Relaxed crystal structures

Fe3Co4Al (P4/mmm), relaxed in r2SCAN:
{"group": "P4/mmm", "cell": {"a": 4.013, "c": 5.683}, "sites": [["Fe", "1a", 0, 0, 0], ["Fe", "1b", 0, 0, 0.5], ["Fe", "1c", 0.5, 0.5, 0], ["Co", "4i", 0, 0.5, 0.2445], ["Al", "1d", 0.5, 0.5, 0.5]]}
